Relaxed structures from a DFT study of In on Si's site at the perfect 60° dislocation in Si (Fd-3m)

They can include metastable forms and reference structures, such as a clean host or a free molecule. Learned potentials proposed many of the starting structures, and made any amorphous part.

The defect in the dipole's cell (InSi575, charge -1), relaxed in r2SCAN:
576
Lattice="18.2425 -18.9558 -1.0481 21.6862 18.9558 0.6063 0 0 15.3992" pbc="T T T"
Si 23.801 -0.404 -0.157
Si 25.944 0.419 -0.178
Si 17.621 -2.761 -0.059
Si 19.828 -16.2 0.008
Si 22.112 -15.402 0.022
Si 15.473 -3.599 0.008
Si 22.097 -3.563 -0.028
Si 24.303 -2.744 -0.009
Si 15.487 -15.433 0.065
Si 15.642 -13.082 0.133
Si 22.276 -13.035 0.072
Si 17.845 -12.251 0.089
Si 24.548 -12.27 0.113
Si 17.889 -9.892 0.107
Si 24.591 -9.877 0.11
Si 20.098 -9.088 0.083
Si 13.496 -6.838 0.144
Si 20.042 -6.725 0.053
Si 26.835 -6.65 0.126
Si 15.637 -5.952 0.087
Si 22.252 -5.93 0.053
Si 29.076 -3.284 0.14
Si 11.297 -3.182 0.142
Si 13.537 -9.156 0.173
Si 26.847 -9.073 0.171
Si 29.085 -5.742 0.188
Si 11.338 -9.892 0.339
Si 10.891 -0.934 0.33
Si 31.538 -2.618 0.356
Si 9.126 -6.147 0.479
Si 38.806 -0.424 0.511
Si 32.29 -0.329 0.503
Si 34.547 0.392 0.543
Si 6.912 -6.791 0.6
Si 9.142 -3.861 0.585
Si 34.955 2.736 0.723
Si 4.991 -2.748 0.754
Si 30.802 3.808 0.887
Si 33.023 6.758 0.877
Si 5.439 -0.412 0.967
Si 7.712 0.31 1.037
Si 1.154 0.413 0.971
Si 30.81 6.098 0.994
Si 8.403 2.62 1.133
Si 28.597 9.858 1.134
Si 29.088 0.832 1.314
Si 28.657 3.084 1.306
Si 10.841 3.293 1.342
Si 10.841 5.747 1.297
Si 26.443 6.804 1.318
Si 13.084 9.067 1.316
Si 26.399 9.123 1.298
Si 24.301 13.067 1.345
Si 17.674 5.914 1.432
Si 24.299 5.925 1.387
Si 13.092 6.64 1.36
Si 19.887 6.709 1.428
Si 19.835 9.072 1.398
Si 15.341 9.868 1.375
Si 22.047 9.875 1.372
Si 22.095 12.235 1.393
Si 15.387 12.263 1.374
Si 17.663 13.025 1.412
Si 24.458 15.418 1.416
Si 15.618 2.727 1.495
Si 22.311 2.745 1.536
Si 17.827 3.548 1.513
Si 24.468 3.57 1.458
Si 17.832 15.393 1.462
Si 20.119 16.19 1.474
Si 13.97 -0.458 1.676
Si 20.516 -0.415 1.735
Si 16.107 0.389 1.664
Si 22.687 0.4 1.747
Si 27.171 -0.3 1.798
Si 18.765 -15.399 1.946
Si 18.748 -3.569 1.884
Si 25.533 -3.502 1.949
Si 14.371 -2.809 1.927
Si 20.931 -2.762 1.873
Si 16.531 -16.236 1.969
Si 18.933 -13.039 2.003
Si 21.17 -12.238 1.998
Si 21.218 -9.871 2.008
Si 16.793 -9.099 2.037
Si 23.455 -9.082 2.025
Si 16.733 -6.746 2.013
Si 23.414 -6.703 1.989
Si 18.916 -5.93 1.97
Si 25.646 -5.885 2.028
Si 12.361 -3.911 2.046
Si 27.769 -2.61 2.013
Si 14.579 -12.264 2.066
Si 14.611 -9.928 2.095
Si 27.973 -9.918 2.114
Si 30.224 -6.609 2.136
Si 12.432 -6.193 2.122
Si 32.517 -5.874 2.248
Si 10.234 -9.17 2.301
Si 32.64 -3.487 2.285
Si 31.208 0.693 2.332
Si 10.227 -6.869 2.364
Si 34.994 -2.757 2.351
Si 5.864 -5.967 2.547
Si 8.123 -2.954 2.545
Si 35.543 -0.432 2.456
Si 37.801 0.38 2.465
Si 5.938 -3.641 2.646
Si 33.967 3.611 2.67
Si 10.844 -0.901 2.774
Si 31.766 2.931 2.765
Si 34.061 5.941 2.773
Si 2.197 -0.397 2.896
Si 4.484 0.405 2.936
Si 8.568 -0.672 2.957
Si 4.958 2.742 2.994
Si 29.714 6.815 2.965
Si 29.696 9.119 3.03
Si 7.303 3.466 3.06
Si 7.421 5.857 3.094
Si 27.545 6.038 3.23
Si 9.709 6.602 3.199
Si 11.96 9.911 3.222
Si 25.309 9.93 3.215
Si 12.147 2.626 3.322
Si 27.652 3.714 3.321
Si 14.283 5.881 3.306
Si 16.518 6.695 3.343
Si 23.192 6.722 3.309
Si 16.479 9.075 3.308
Si 23.136 9.077 3.288
Si 18.719 9.861 3.323
Si 18.771 12.23 3.334
Si 25.343 12.257 3.253
Si 21.012 13.029 3.328
Si 25.561 2.791 3.409
Si 14.392 3.497 3.383
Si 21.173 3.557 3.44
Si 21.005 5.916 3.358
Si 21.191 15.39 3.388
Si 23.434 16.222 3.368
Si 12.683 0.306 3.503
Si 18.989 2.749 3.46
Si 17.207 -0.424 3.635
Si 19.368 0.4 3.629
Si 23.894 -0.393 3.698
Si 26.056 0.475 3.699
Si 22.1 -3.555 3.82
Si 17.627 -2.767 3.798
Si 24.314 -2.739 3.843
Si 19.832 -16.196 3.86
Si 15.478 -15.433 3.904
Si 22.112 -15.394 3.871
Si 22.276 -13.028 3.921
Si 17.844 -12.252 3.936
Si 20.099 -9.085 3.931
Si 20.046 -6.721 3.899
Si 15.636 -5.958 3.943
Si 22.257 -5.922 3.901
Si 15.482 -3.603 3.853
Si 11.219 -3.001 3.855
Si 15.635 -13.078 3.972
Si 24.548 -12.264 3.96
Si 17.888 -9.892 3.955
Si 24.593 -9.871 3.959
Si 26.848 -9.07 4.019
Si 13.509 -6.876 4.049
Si 26.837 -6.645 3.975
Si 29.089 -5.755 4.037
Si 29.078 -3.306 3.987
Si 13.541 -9.186 4.053
Si 11.335 -9.91 4.194
Si 31.514 -2.637 4.199
Si 32.107 -0.308 4.248
Si 9.134 -6.1 4.316
Si 34.439 0.405 4.341
Si 6.921 -6.761 4.441
Si 9.134 -3.801 4.409
Si 38.829 -0.432 4.375
Si 5.017 -2.749 4.619
Si 34.937 2.735 4.562
Si 33.014 6.737 4.733
Si 1.151 0.418 4.821
Si 30.806 3.779 4.765
Si 5.543 -0.424 4.856
Si 30.799 6.077 4.856
Si 7.885 0.289 4.974
Si 8.437 2.627 4.994
Si 28.599 9.885 4.977
Si 26.424 6.856 5.117
Si 26.391 9.166 5.119
Si 10.857 3.301 5.201
Si 10.848 5.751 5.152
Si 24.294 5.941 5.232
Si 13.097 6.642 5.211
Si 13.087 9.068 5.167
Si 19.834 9.072 5.248
Si 15.343 9.864 5.227
Si 22.047 9.876 5.22
Si 22.097 12.237 5.243
Si 15.391 12.257 5.227
Si 24.306 13.066 5.202
Si 15.605 2.728 5.341
Si 28.715 2.971 5.285
Si 24.446 3.586 5.317
Si 17.669 5.911 5.282
Si 19.883 6.708 5.279
Si 17.666 13.017 5.264
Si 17.839 15.382 5.315
Si 24.474 15.42 5.277
Si 20.123 16.184 5.325
Si 22.296 2.755 5.38
Si 17.82 3.543 5.362
Si 13.832 -0.503 5.498
Si 15.995 0.378 5.499
Si 20.531 -0.414 5.565
Si 22.691 0.41 5.559
Si 18.754 -3.572 5.736
Si 20.935 -2.76 5.723
Si 27.241 -0.316 5.682
Si 16.519 -16.233 5.813
Si 18.76 -15.402 5.795
Si 21.169 -12.24 5.849
Si 23.414 -6.702 5.84
Si 18.925 -5.93 5.82
Si 12.288 -3.741 5.809
Si 25.535 -3.503 5.801
Si 14.372 -2.811 5.765
Si 18.93 -13.041 5.852
Si 14.595 -12.278 5.922
Si 21.217 -9.871 5.858
Si 16.799 -9.097 5.887
Si 23.455 -9.082 5.875
Si 16.743 -6.742 5.863
Si 12.383 -6.066 5.938
Si 25.648 -5.886 5.88
Si 27.784 -2.633 5.864
Si 14.628 -9.952 5.954
Si 27.974 -9.912 5.964
Si 30.228 -6.607 5.989
Si 10.237 -9.149 6.142
Si 32.519 -5.868 6.096
Si 32.643 -3.478 6.132
Si 10.218 -6.846 6.203
Si 34.993 -2.754 6.193
Si 31.378 0.655 6.245
Si 35.486 -0.419 6.26
Si 37.772 0.384 6.293
Si 5.881 -5.96 6.403
Si 8.186 -2.951 6.419
Si 29.093 0.884 6.406
Si 5.982 -3.63 6.51
Si 34.005 3.621 6.532
Si 31.816 2.94 6.634
Si 34.074 5.947 6.628
Si 2.188 -0.397 6.728
Si 4.452 0.416 6.746
Si 4.96 2.748 6.836
Si 29.707 6.845 6.808
Si 8.771 -0.728 6.915
Si 7.304 3.481 6.901
Si 7.422 5.869 6.939
Si 29.698 9.145 6.871
Si 27.5 6.171 7.041
Si 9.709 6.61 7.048
Si 27.576 3.886 7.094
Si 23.139 9.085 7.138
Si 11.963 9.913 7.074
Si 25.319 9.922 7.07
Si 25.358 12.255 7.107
Si 12.15 2.595 7.182
Si 25.557 2.797 7.245
Si 14.39 3.488 7.238
Si 14.28 5.873 7.159
Si 21.009 5.917 7.208
Si 16.515 6.69 7.195
Si 23.194 6.732 7.16
Si 16.478 9.07 7.16
Si 18.718 9.857 7.175
Si 18.77 12.224 7.186
Si 21.011 13.024 7.179
Si 21.187 15.384 7.237
Si 23.424 16.223 7.213
Si 18.986 2.75 7.308
Si 21.169 3.557 7.292
Si 17.201 -0.419 7.445
Si 12.748 0.28 7.428
Si 23.812 -0.398 7.52
Si 19.371 0.4 7.452
Si 25.955 0.446 7.506
Si 17.618 -2.761 7.64
Si 19.835 -16.199 7.708
Si 22.117 -15.4 7.722
Si 15.471 -3.598 7.707
Si 22.1 -3.557 7.669
Si 24.308 -2.735 7.69
Si 15.49 -15.433 7.764
Si 15.641 -13.082 7.832
Si 22.279 -13.032 7.771
Si 24.551 -12.267 7.812
Si 17.846 -12.25 7.787
Si 17.89 -9.891 7.806
Si 24.595 -9.872 7.81
Si 20.1 -9.085 7.782
Si 13.497 -6.835 7.843
Si 20.046 -6.721 7.752
Si 26.841 -6.642 7.827
Si 15.637 -5.951 7.786
Si 22.256 -5.923 7.752
Si 29.093 -3.296 7.846
Si 11.297 -3.18 7.842
Si 13.538 -9.152 7.872
Si 26.85 -9.069 7.87
Si 29.095 -5.75 7.891
Si 11.339 -9.882 8.038
Si 10.891 -0.932 8.032
Si 31.542 -2.625 8.058
Si 9.126 -6.143 8.179
Si 38.826 -0.428 8.208
Si 32.234 -0.314 8.169
Si 34.517 0.399 8.221
Si 6.911 -6.785 8.299
Si 9.142 -3.858 8.285
Si 34.957 2.735 8.426
Si 4.993 -2.748 8.454
Si 30.798 3.843 8.591
Si 33.025 6.768 8.576
Si 5.442 -0.413 8.668
Si 7.714 0.31 8.738
Si 1.168 0.412 8.669
Si 30.809 6.129 8.695
Si 8.404 2.62 8.833
Si 28.595 9.865 8.834
Si 29.047 0.922 8.863
Si 28.634 3.175 9.004
Si 10.842 3.292 9.043
Si 10.841 5.747 8.997
Si 26.424 6.841 9.005
Si 13.086 9.065 9.017
Si 26.388 9.152 8.988
Si 24.303 13.065 9.048
Si 17.674 5.915 9.132
Si 24.29 5.939 9.084
Si 13.093 6.639 9.061
Si 19.887 6.71 9.129
Si 19.835 9.073 9.099
Si 15.343 9.864 9.076
Si 22.048 9.876 9.073
Si 22.096 12.235 9.094
Si 15.389 12.259 9.077
Si 17.666 13.02 9.113
Si 24.46 15.417 9.118
Si 15.618 2.728 9.195
Si 22.296 2.751 9.231
Si 17.826 3.549 9.214
Si 24.447 3.584 9.162
Si 17.837 15.387 9.163
Si 20.125 16.187 9.174
Si 13.969 -0.456 9.377
Si 20.511 -0.414 9.419
Si 16.106 0.39 9.366
Si 22.679 0.406 9.422
Si 27.178 -0.286 9.453
Si 18.767 -15.399 9.644
Si 18.748 -3.568 9.581
Si 25.539 -3.492 9.649
Si 14.372 -2.807 9.627
Si 20.93 -2.76 9.57
Si 16.534 -16.237 9.666
Si 18.934 -13.038 9.701
Si 21.171 -12.237 9.696
Si 21.22 -9.869 9.707
Si 16.795 -9.098 9.735
Si 23.457 -9.078 9.724
Si 16.734 -6.745 9.712
Si 23.417 -6.698 9.688
Si 18.917 -5.929 9.668
Si 25.651 -5.878 9.728
Si 12.362 -3.908 9.746
Si 27.781 -2.6 9.705
Si 14.579 -12.262 9.764
Si 14.612 -9.925 9.793
Si 27.973 -9.918 9.814
Si 30.225 -6.612 9.842
Si 12.434 -6.19 9.821
Si 32.518 -5.873 9.949
Si 10.237 -9.162 10.002
Si 32.641 -3.485 9.991
Si 34.996 -2.757 10.047
Si 31.174 0.717 9.993
Si 10.229 -6.863 10.064
Si 35.546 -0.432 10.122
Si 37.804 0.378 10.145
Si 5.864 -5.968 10.25
Si 8.124 -2.954 10.246
Si 5.938 -3.641 10.348
Si 33.963 3.615 10.365
Si 10.845 -0.901 10.477
Si 31.758 2.946 10.462
Si 34.06 5.945 10.471
Si 2.2 -0.399 10.599
Si 4.486 0.405 10.637
Si 8.568 -0.672 10.659
Si 4.959 2.742 10.695
Si 29.718 6.828 10.672
Si 29.698 9.129 10.731
Si 7.303 3.466 10.76
Si 7.422 5.857 10.794
Si 27.531 6.091 10.905
Si 9.709 6.602 10.898
Si 11.961 9.909 10.923
Si 25.31 9.928 10.924
Si 12.148 2.626 11.023
Si 27.617 3.786 11.002
Si 14.284 5.88 11.007
Si 16.519 6.694 11.045
Si 23.192 6.725 11.014
Si 16.48 9.074 11.011
Si 23.136 9.079 10.991
Si 18.72 9.86 11.025
Si 18.772 12.228 11.036
Si 25.344 12.255 10.958
Si 21.014 13.028 11.03
Si 25.551 2.806 11.1
Si 14.393 3.497 11.085
Si 21.172 3.558 11.144
Si 21.006 5.916 11.06
Si 21.193 15.388 11.089
Si 23.436 16.22 11.071
Si 12.685 0.306 11.205
Si 18.989 2.75 11.16
Si 17.216 -0.421 11.332
Si 19.378 0.402 11.325
Si 26.029 0.482 11.349
Si 23.876 -0.392 11.36
Si 22.101 -3.556 11.516
Si 17.631 -2.765 11.497
Si 24.314 -2.74 11.542
Si 19.829 -16.197 11.559
Si 15.477 -15.429 11.597
Si 22.11 -15.394 11.57
Si 22.274 -13.029 11.62
Si 17.845 -12.251 11.634
Si 20.099 -9.086 11.63
Si 20.045 -6.721 11.597
Si 15.639 -5.954 11.642
Si 22.256 -5.925 11.599
Si 15.485 -3.6 11.552
Si 11.219 -3.002 11.557
Si 15.637 -13.076 11.669
Si 24.546 -12.266 11.659
Si 17.889 -9.89 11.654
Si 24.591 -9.874 11.658
Si 26.846 -9.073 11.718
Si 13.513 -6.871 11.748
Si 26.832 -6.65 11.677
Si 29.083 -5.752 11.736
Si 29.071 -3.302 11.689
Si 13.547 -9.179 11.752
Si 11.343 -9.901 11.893
Si 31.51 -2.622 11.898
Si 32.129 -0.3 11.912
Si 9.135 -6.101 12.018
Si 34.452 0.409 12
Si 6.922 -6.764 12.143
Si 9.134 -3.802 12.11
Si 38.819 -0.431 12.067
Si 5.017 -2.75 12.321
Si 34.939 2.739 12.255
Si 33.024 6.75 12.432
Si 1.144 0.418 12.517
Si 30.794 3.789 12.458
Si 5.541 -0.424 12.558
Si 30.816 6.08 12.554
Si 7.883 0.289 12.676
Si 8.436 2.626 12.694
Si 28.601 9.883 12.682
Si 26.433 6.843 12.835
Si 26.396 9.155 12.828
Si 28.687 3 12.878
Si 10.857 3.301 12.901
Si 10.847 5.752 12.852
Si 24.298 5.937 12.934
Si 13.097 6.642 12.912
Si 13.086 9.068 12.868
Si 15.343 9.866 12.927
Si 22.049 9.875 12.925
Si 22.097 12.236 12.946
Si 15.389 12.259 12.929
Si 24.308 13.062 12.908
Si 15.608 2.727 13.043
Si 24.451 3.582 13.024
Si 17.672 5.91 12.984
Si 19.886 6.706 12.982
Si 19.835 9.071 12.951
Si 17.665 13.019 12.964
Si 17.836 15.385 13.015
Si 24.474 15.416 12.98
Si 20.12 16.185 13.023
Si 22.301 2.752 13.081
Si 17.824 3.542 13.065
Si 13.839 -0.503 13.198
Si 16.003 0.378 13.199
Si 20.546 -0.411 13.262
Si 27.033 -0.423 13.323
Si 22.71 0.408 13.257
Si 18.758 -3.569 13.435
Si 20.939 -2.76 13.422
Si 16.511 -16.235 13.51
Si 18.753 -15.406 13.493
Si 21.162 -12.248 13.548
Si 23.395 -6.728 13.539
Si 18.928 -5.928 13.52
Si 12.29 -3.743 13.51
Si 25.508 -3.552 13.501
Si 14.374 -2.812 13.465
Si 18.924 -13.047 13.551
Si 14.606 -12.268 13.621
Si 21.208 -9.883 13.557
Si 16.804 -9.092 13.587
Si 23.443 -9.1 13.575
Si 16.746 -6.738 13.563
Si 12.384 -6.068 13.638
Si 25.622 -5.924 13.582
Si 27.73 -2.677 13.551
Si 14.635 -9.945 13.654
Si 27.973 -9.913 13.663
Si 30.222 -6.603 13.689
Si 10.238 -9.153 13.843
Si 32.513 -5.861 13.793
Si 32.637 -3.468 13.83
Si 10.219 -6.85 13.904
Si 34.986 -2.749 13.89
Si 35.471 -0.414 13.949
Si 37.759 0.384 13.985
In 29.126 0.695 14.043
Si 31.588 0.657 13.953
Si 5.881 -5.963 14.105
Si 8.185 -2.953 14.119
Si 5.982 -3.632 14.211
Si 34.016 3.641 14.226
Si 31.837 2.949 14.315
Si 34.089 5.961 14.326
Si 2.177 -0.395 14.428
Si 4.444 0.416 14.446
Si 4.956 2.748 14.536
Si 29.711 6.829 14.508
Si 8.77 -0.729 14.615
Si 7.301 3.481 14.6
Si 7.42 5.867 14.639
Si 29.7 9.131 14.573
Si 9.708 6.609 14.747
Si 27.615 3.828 14.776
Si 27.514 6.121 14.754
Si 23.142 9.079 14.841
Si 11.959 9.916 14.773
Si 25.326 9.907 14.781
Si 25.361 12.244 14.812
Si 12.15 2.595 14.881
Si 25.577 2.775 14.939
Si 14.39 3.487 14.938
Si 14.28 5.873 14.859
Si 21.014 5.913 14.91
Si 16.515 6.69 14.895
Si 23.2 6.725 14.864
Si 16.478 9.07 14.86
Si 18.717 9.858 14.874
Si 18.768 12.226 14.886
Si 21.008 13.025 14.879
Si 21.183 15.386 14.937
Si 23.42 16.224 14.912
Si 18.993 2.748 15.01
Si 21.178 3.552 14.996
Si 17.212 -0.419 15.147
Si 12.749 0.279 15.126
Si 19.387 0.399 15.156
